Relaxed structures from a DFT study of AlFI3 adsorbed on Al/Rh-terminated RhAl(110)

They can include metastable forms and reference structures, such as a clean host or a free molecule. Learned potentials proposed many of the starting structures, and made any amorphous part.

A slab (Al33FI3Rh32), relaxed in rev-vdW-DF2 with the first 32 atoms held:
69
Lattice="10.3569 0 0 -3.4523 9.7646 0 0 0 25" pbc="T T F"
Rh 0.863 1.221 6
Al 3.452 1.221 6
Rh 6.042 1.221 6
Al 8.631 1.221 6
Al 0 3.662 6
Rh 2.589 3.662 6
Al 5.178 3.662 6
Rh 7.768 3.662 6
Rh -0.863 6.103 6
Al 1.726 6.103 6
Rh 4.315 6.103 6
Al 6.905 6.103 6
Al -1.726 8.544 6
Rh 0.863 8.544 6
Al 3.452 8.544 6
Rh 6.042 8.544 6
Al 0 0 8.114
Rh 2.589 0 8.114
Al 5.178 0 8.114
Rh 7.768 0 8.114
Rh -0.863 2.441 8.114
Al 1.726 2.441 8.114
Rh 4.315 2.441 8.114
Al 6.905 2.441 8.114
Al -1.726 4.882 8.114
Rh 0.863 4.882 8.114
Al 3.452 4.882 8.114
Rh 6.042 4.882 8.114
Rh -2.589 7.324 8.114
Al 0 7.324 8.114
Rh 2.589 7.324 8.114
Al 5.179 7.324 8.114
Rh 0.845 1.232 10.187
Al 3.451 1.221 10.222
Rh 6.063 1.203 10.197
Al 8.63 1.218 10.234
Rh 2.572 3.675 10.188
Al 5.177 3.661 10.221
Rh 7.783 3.653 10.178
Rh -0.85 6.091 10.178
Al 1.729 6.104 10.235
Rh 4.291 6.126 10.223
Al 6.899 6.107 10.226
Al -1.726 8.546 10.221
Rh 0.887 8.529 10.197
Rh 6.012 8.56 10.223
Al -0.004 3.665 10.26
Al 3.458 8.54 10.321
Rh 2.58 0.02 12.221
Rh 4.293 2.443 12.221
Rh 6.042 4.886 12.217
Rh 7.764 7.322 12.217
Rh 9.421 2.429 12.276
Rh 0.851 4.955 12.276
Al 5.117 0.043 12.421
Rh 7.728 0.044 12.403
Al 1.722 2.444 12.379
Al 6.824 2.494 12.395
Al 3.516 4.833 12.404
Al 8.607 4.899 12.408
Rh 2.536 7.347 12.403
Al -0.077 7.382 12.396
Al -3.385 9.72 12.403
Al 5.259 7.266 12.653
Al 3.48 8.527 14.414
F 4.941 7.494 14.592
I 9.07 1.171 14.698
I 1.919 5.711 14.697
I 2.418 9.28 16.555

A slab (Al33FI3Rh32), relaxed in rev-vdW-DF2 with the first 32 atoms held:
69
Lattice="10.3569 0 0 -3.4523 9.7646 0 0 0 25" pbc="T T F"
Rh 0.863 1.221 6
Al 3.452 1.221 6
Rh 6.042 1.221 6
Al 8.631 1.221 6
Al 0 3.662 6
Rh 2.589 3.662 6
Al 5.178 3.662 6
Rh 7.768 3.662 6
Rh -0.863 6.103 6
Al 1.726 6.103 6
Rh 4.315 6.103 6
Al 6.905 6.103 6
Al -1.726 8.544 6
Rh 0.863 8.544 6
Al 3.452 8.544 6
Rh 6.042 8.544 6
Al 0 0 8.114
Rh 2.589 0 8.114
Al 5.178 0 8.114
Rh 7.768 0 8.114
Rh -0.863 2.441 8.114
Al 1.726 2.441 8.114
Rh 4.315 2.441 8.114
Al 6.905 2.441 8.114
Al -1.726 4.882 8.114
Rh 0.863 4.882 8.114
Al 3.452 4.882 8.114
Rh 6.042 4.882 8.114
Rh -2.589 7.324 8.114
Al 0 7.324 8.114
Rh 2.589 7.324 8.114
Al 5.179 7.324 8.114
Rh 0.854 1.22 10.214
Rh 6.045 1.217 10.198
Al 8.632 1.219 10.23
Rh 7.78 3.648 10.217
Rh 2.583 3.671 10.202
Al 5.169 3.666 10.235
Rh -0.855 6.094 10.198
Al 1.74 6.124 10.226
Rh 4.326 6.096 10.195
Al -1.718 8.533 10.232
Al 3.453 8.541 10.245
Rh 6.039 8.543 10.193
Rh 0.857 8.554 10.183
Al 3.46 1.221 10.264
Al -0.006 3.647 10.26
Al 6.904 6.102 10.268
Rh 2.596 7.327 12.248
Rh 7.847 0.011 12.286
Al 1.81 2.397 12.326
Al 6.909 2.433 12.346
Rh 4.377 2.453 12.287
Rh 6.035 4.828 12.295
Rh 0.86 4.866 12.298
Rh -2.542 7.347 12.29
Rh -0.844 9.693 12.294
Rh -0.814 2.439 12.419
Al 3.39 4.923 12.45
Al 8.593 4.926 12.358
Al 0.062 7.27 12.411
Al 5.192 7.304 12.38
Al -3.432 9.753 12.353
Al 1.734 9.761 12.385
Al 0.203 3.823 14.286
I 8.186 1.258 14.711
I 4.856 3.849 14.677
I -1.973 8.71 14.687
F 0.179 3.725 15.943
